Relaxed point defects in Mg3ZnSe4 (Pmn21)

Each is one defect in a periodic cell, named by the atoms that it adds and removes. Nearby atoms may have rearranged, and its site needn't be the most stable one. Unless it was free, the lattice is the bulk crystal's, which may come from another functional.

Li in place of one Mg atom (LiMg17Se24Zn6, charge +1), relaxed in r2SCAN+rVV10:
48
Lattice="0 7.1897 -6.7375 8.3043 0 -6.7375 -8.3043 -7.1897 -6.7375" pbc="T T T"
Se 0.03 -1.35 -17.817
Li -0.033 0.695 -16.565
Se -1.981 -2.32 -14.299
Se 4.132 1.212 -14.345
Se 6.268 4.818 -14.261
Se 1.987 -2.327 -14.246
Se -0.018 1.161 -14.212
Se -4.227 1.25 -14.231
Mg -1.879 -4.782 -13.651
Mg -4.131 -1.209 -13.485
Mg -2.052 2.402 -13.483
Mg 2.022 2.414 -13.47
Zn -0.01 -1.116 -13.425
Se -1.211 -4.672 -11.086
Se 1.225 -4.639 -11.011
Se -0.044 -0.984 -10.984
Se -4.107 -1.265 -10.905
Se 4.081 -1.151 -10.875
Se 6.13 2.336 -10.91
Se -2.23 2.424 -10.907
Se 2.189 2.385 -10.907
Se 4.194 6.075 -10.902
Mg -6.256 -2.404 -10.054
Mg -1.923 -2.368 -10.087
Mg 1.917 -2.259 -10.08
Mg 0.001 1.363 -10.095
Mg 2.101 4.792 -10.126
Mg 6.277 4.77 -10.121
Zn 4.147 1.173 -10.05
Zn -3.676 0.839 -9.89
Zn -4.645 -6.277 -9.809
Se 4.238 1.265 -7.589
Se 2.054 4.815 -7.569
Se -2.044 -2.359 -7.544
Se 2.031 -2.343 -7.535
Se 0.002 1.139 -7.527
Mg -6.418 -4.766 -6.801
Zn -0.006 -1.212 -6.763
Mg 4.162 -1.133 -6.756
Mg 2.107 2.387 -6.787
Mg -4.172 -1.187 -6.697
Mg -2.071 2.399 -6.719
Zn 0.019 5.93 -6.749
Se -0.013 -1.296 -4.315
Se 2.17 2.368 -4.199
Mg -0.023 1.13 -3.549
Mg -2.131 -2.334 -3.322
Se 0.041 0.996 -1.008

Li in place of one Mg atom (LiMg17Se24Zn6, charge +3), relaxed in r2SCAN+rVV10:
48
Lattice="0 7.1897 -6.7375 8.3043 0 -6.7375 -8.3043 -7.1897 -6.7375" pbc="T T T"
Se 0.017 -1.186 -17.683
Mg -0.611 0.868 -16.434
Se 0.023 -5.979 -14.367
Se -3.964 1.297 -14.394
Se -2.042 -2.28 -14.286
Se 1.837 -2.504 -14.174
Se 4.117 1.096 -14.248
Se 6.338 4.897 -14.155
Se 0.085 1.156 -14.082
Mg -2.08 -4.697 -13.547
Mg -4.118 -1.035 -13.469
Zn -0.139 -1.137 -13.33
Mg -2.011 2.415 -13.301
Mg 2.142 2.4 -13.286
Se 1.022 -4.383 -12.852
Se -2.056 -4.793 -10.991
Se -4.129 -1.165 -10.857
Se -0.048 -1.191 -10.888
Se 6.142 2.349 -10.901
Se 4.175 -1.169 -10.846
Se 4.195 6.05 -10.843
Se -2.113 2.391 -10.734
Se 2.156 2.356 -10.742
Mg -6.236 -2.408 -10.203
Zn -3.934 -6.052 -10.075
Zn 4.178 1.17 -10.053
Mg 6.238 4.744 -10.11
Mg -2.074 -2.457 -9.995
Mg 2.153 4.811 -9.982
Mg 0.022 1.213 -9.925
Mg 2.063 -1.892 -9.793
Zn -3.672 0.888 -9.804
Li -6.07 -5.106 -8.416
Se 4.199 1.215 -7.623
Se -1.97 -2.388 -7.453
Se 2.076 -2.382 -7.372
Se 2.067 4.913 -7.425
Se 0.034 1.117 -7.29
Mg 2.178 2.459 -6.781
Mg -2.121 2.43 -6.719
Mg -4.113 -1.326 -6.627
Zn 0.023 -1.284 -6.586
Mg 4.203 -1.118 -6.634
Zn 0.064 6.01 -6.644
Mg 0.045 1.173 -4.25
Se 2.295 2.354 -4.168
Se 0.028 -1.312 -4.141
Mg -2.077 -2.355 -3.202

Li in place of one Mg atom (LiMg17Se24Zn6, charge +2, atomic moments summing to 0.6 μB), relaxed in r2SCAN+rVV10:
48
Lattice="0 7.1897 -6.7375 8.3043 0 -6.7375 -8.3043 -7.1897 -6.7375" pbc="T T T"
Se -0.038 -0.423 -16.66
Se 0.008 0.691 -14.492
Se -4.207 1.08 -14.471
Se 6.252 4.707 -14.413
Se -0.032 -6.117 -14.198
Se -2.077 -2.488 -14.101
Se 2.058 -2.479 -14.074
Mg -2.12 2.234 -13.684
Mg 2.174 2.239 -13.684
Mg -4.223 -1.26 -13.471
Mg -2.189 -4.95 -13.441
Zn -0.023 -1.51 -13.241
Se -1.967 2.252 -11.105
Se 2.131 2.29 -11.099
Se 4.177 6.178 -11.013
Se -2.362 -4.709 -10.897
Se 2.352 -4.742 -10.899
Se 0.005 -1.312 -10.859
Se -4.274 -1.084 -10.914
Se 4.255 -1.039 -10.892
Se 6.176 2.605 -10.85
Li 0 -5.127 -10.367
Mg 2.156 4.747 -10.319
Zn -4.371 -5.898 -10.17
Mg 2.22 -2.306 -10.055
Mg 0.091 1.133 -10.071
Zn -3.974 1.249 -10.145
Zn 4.181 1.321 -10.145
Mg -2.193 -2.292 -10.022
Mg 6.156 5.035 -9.881
Mg -6.295 -2.214 -9.85
Se -4.009 1.124 -7.705
Se 4.061 1.177 -7.697
Se 2.057 4.698 -7.71
Zn 0.009 5.888 -7.588
Se -1.986 -2.465 -7.487
Se 2.016 -2.467 -7.513
Se 0 1.046 -7.521
Mg 4.167 -1.216 -6.843
Mg -6.183 -4.948 -6.689
Zn 0.025 -1.26 -6.698
Mg -4.095 -1.23 -6.687
Mg -2.017 2.347 -6.666
Mg 2.022 2.335 -6.694
Se 0.034 -1.161 -4.223
Se 1.965 2.585 -4.131
Mg -2.045 -2.491 -3.534
Mg -0.086 1.265 -3.33

Li in place of one Mg atom (LiMg35Se48Zn12, charge -1), relaxed in r2SCAN+rVV10:
96
Lattice="8.3043 7.1897 -6.7375 -8.3043 7.1897 -6.7375 0 14.3795 6.7375" pbc="T T T"
Se -0.005 13.186 -10.989
Mg -2.055 12.027 -10.106
Mg 2.045 12.027 -10.106
Li -0.008 15.544 -10.094
Se -4.161 8.42 -7.631
Se 4.154 8.418 -7.631
Se -0.003 15.485 -7.554
Se -4.159 15.604 -7.635
Se 4.152 15.604 -7.634
Se -0.004 8.305 -7.538
Se -2.021 12.01 -7.525
Se 2.015 12.01 -7.525
Se -2.024 19.195 -7.531
Se 2.018 19.196 -7.53
Se -0.003 22.684 -7.532
Mg -2.038 16.736 -6.753
Mg 2.032 16.737 -6.753
Mg -6.25 9.568 -6.673
Mg -2.075 9.582 -6.725
Mg 2.068 9.581 -6.725
Mg 6.242 9.567 -6.674
Mg -4.154 13.21 -6.742
Zn -0.002 13.215 -6.73
Mg 4.147 13.211 -6.741
Zn -0.004 20.351 -6.733
Zn -0.004 27.563 -6.661
Se -0.006 5.95 -4.263
Se -0.005 13.138 -4.257
Se -0.004 20.347 -4.267
Se -4.154 6.076 -4.163
Se 4.143 6.076 -4.162
Se -2.132 9.547 -4.158
Se 2.119 9.547 -4.158
Se -4.16 13.268 -4.166
Se 4.15 13.268 -4.166
Se -6.181 16.747 -4.16
Se -2.143 16.749 -4.166
Se 2.134 16.75 -4.165
Se 6.172 16.747 -4.16
Se -4.157 20.46 -4.172
Se 4.149 20.46 -4.172
Se -2.143 23.944 -4.156
Se 2.134 23.944 -4.156
Se -6.197 9.539 -4.144
Se 6.184 9.539 -4.145
Mg -2.099 4.8 -3.354
Mg 2.088 4.8 -3.353
Mg -0.007 8.348 -3.367
Zn -4.199 8.422 -3.37
Zn 4.185 8.424 -3.371
Mg -6.221 11.944 -3.375
Mg 6.211 11.944 -3.376
Mg -2.095 11.986 -3.37
Mg 2.085 11.985 -3.37
Mg -0.004 15.538 -3.401
Zn -4.156 15.586 -3.356
Zn 4.147 15.585 -3.356
Mg -6.223 19.185 -3.36
Mg -2.09 19.182 -3.366
Mg 2.082 19.182 -3.365
Mg 6.216 19.185 -3.36
Mg -0.004 22.746 -3.373
Zn -4.157 22.783 -3.347
Zn 4.148 22.783 -3.346
Se -4.157 15.61 -0.894
Se 4.152 15.609 -0.894
Se -0.004 1.112 -0.805
Se -2.022 4.812 -0.789
Se 2.014 4.813 -0.788
Se -0.004 8.297 -0.793
Se -2.025 12.01 -0.796
Se 2.019 12.01 -0.795
Se -0.003 15.493 -0.819
Se -6.291 19.207 -0.797
Se -2.026 19.207 -0.796
Se 2.017 19.207 -0.795
Se 6.284 19.206 -0.797
Zn -0.005 5.969 0.026
Mg -2.076 9.569 0.005
Mg 2.069 9.568 0.005
Mg -4.163 13.211 -0.008
Zn -0.003 13.173 0.002
Mg 4.157 13.21 -0.007
Mg -6.242 16.776 0.014
Mg -2.066 16.768 0
Mg 2.061 16.767 -0.001
Mg 6.236 16.776 0.015
Mg -4.163 20.409 0.011
Zn -0.005 20.368 0.017
Mg 4.156 20.408 0.012
Se -0.005 5.952 2.482
Se -0.004 13.154 2.461
Se -2.134 16.743 2.565
Se 2.124 16.743 2.565
Mg -0.005 8.34 3.369
Mg -0.005 15.545 3.378

Li in place of one Mg atom (LiMg35Se48Zn12, atomic moments summing to 0.7 μB), loosely relaxed in r2SCAN+rVV10:
96
Lattice="8.3043 7.1897 -6.7375 -8.3043 7.1897 -6.7375 0 14.3795 6.7375" pbc="T T T"
Se -0.003 13.176 -11.032
Mg -2.057 12.013 -10.116
Mg 2.056 12.016 -10.117
Li 0.024 15.581 -10.07
Se 4.16 8.403 -7.652
Se -4.152 8.402 -7.649
Se 0.006 15.468 -7.583
Se -4.147 15.588 -7.647
Se 4.162 15.586 -7.642
Se 0.004 8.285 -7.548
Se -2.007 11.997 -7.541
Se 2.014 11.998 -7.542
Se -2.017 19.178 -7.541
Se 2.027 19.177 -7.54
Se 0.003 22.66 -7.548
Mg -2.024 16.724 -6.756
Mg 2.035 16.723 -6.754
Mg -6.24 9.549 -6.706
Mg -2.067 9.563 -6.744
Mg 2.075 9.564 -6.747
Mg 6.249 9.55 -6.714
Mg -4.141 13.195 -6.749
Zn 0.004 13.197 -6.742
Mg 4.151 13.192 -6.748
Zn 0.006 20.334 -6.745
Zn 0.001 27.545 -6.718
Se 0.002 5.939 -4.282
Se 0.002 13.117 -4.276
Se 0.002 20.326 -4.284
Se -4.14 6.06 -4.175
Se 4.142 6.059 -4.177
Se -6.17 9.519 -4.17
Se -2.128 9.53 -4.17
Se 2.138 9.533 -4.173
Se 6.174 9.517 -4.174
Se -4.157 13.245 -4.177
Se 4.165 13.244 -4.175
Se -6.172 16.726 -4.17
Se -2.141 16.727 -4.178
Se 2.145 16.728 -4.175
Se 6.178 16.726 -4.169
Se -4.147 20.445 -4.183
Se 4.15 20.446 -4.185
Se -2.13 23.935 -4.172
Se 2.129 23.936 -4.173
Mg -2.083 4.775 -3.371
Mg 2.086 4.776 -3.368
Mg 0.006 8.326 -3.373
Zn -4.17 8.384 -3.363
Zn 4.177 8.382 -3.368
Mg -6.216 11.932 -3.375
Mg 6.228 11.933 -3.376
Mg -2.088 11.974 -3.369
Mg 2.092 11.975 -3.369
Mg 0.002 15.523 -3.407
Zn -4.153 15.565 -3.364
Zn 4.157 15.566 -3.363
Mg -6.215 19.169 -3.377
Mg -2.084 19.163 -3.377
Mg 2.088 19.164 -3.377
Mg 6.218 19.169 -3.378
Mg 0 22.722 -3.384
Zn -4.148 22.766 -3.365
Zn 4.147 22.767 -3.368
Se -4.153 15.593 -0.907
Se 4.16 15.592 -0.905
Se 0.006 1.094 -0.832
Se -2.015 4.802 -0.804
Se 2.027 4.798 -0.802
Se 0.007 8.278 -0.803
Se -2.016 11.996 -0.801
Se 2.026 11.997 -0.802
Se 0.004 15.476 -0.828
Se -6.285 19.193 -0.81
Se -2.019 19.188 -0.807
Se 2.027 19.188 -0.807
Se 6.289 19.192 -0.813
Zn 0.008 5.954 0.009
Mg -2.062 9.56 0.001
Mg 2.077 9.56 0
Mg -4.154 13.196 -0.018
Zn 0.005 13.159 -0.004
Mg 4.163 13.195 -0.016
Mg -2.061 16.748 -0.01
Mg 2.069 16.748 -0.009
Mg -6.24 16.755 -0.005
Mg 6.247 16.756 -0.004
Zn 0.005 20.343 -0.004
Mg -4.151 20.392 -0.009
Mg 4.159 20.392 -0.009
Se 0.006 5.931 2.463
Se 0.002 13.133 2.454
Se -2.132 16.722 2.556
Se 2.136 16.724 2.557
Mg 0.003 15.526 3.349
Mg 0.004 8.324 3.357
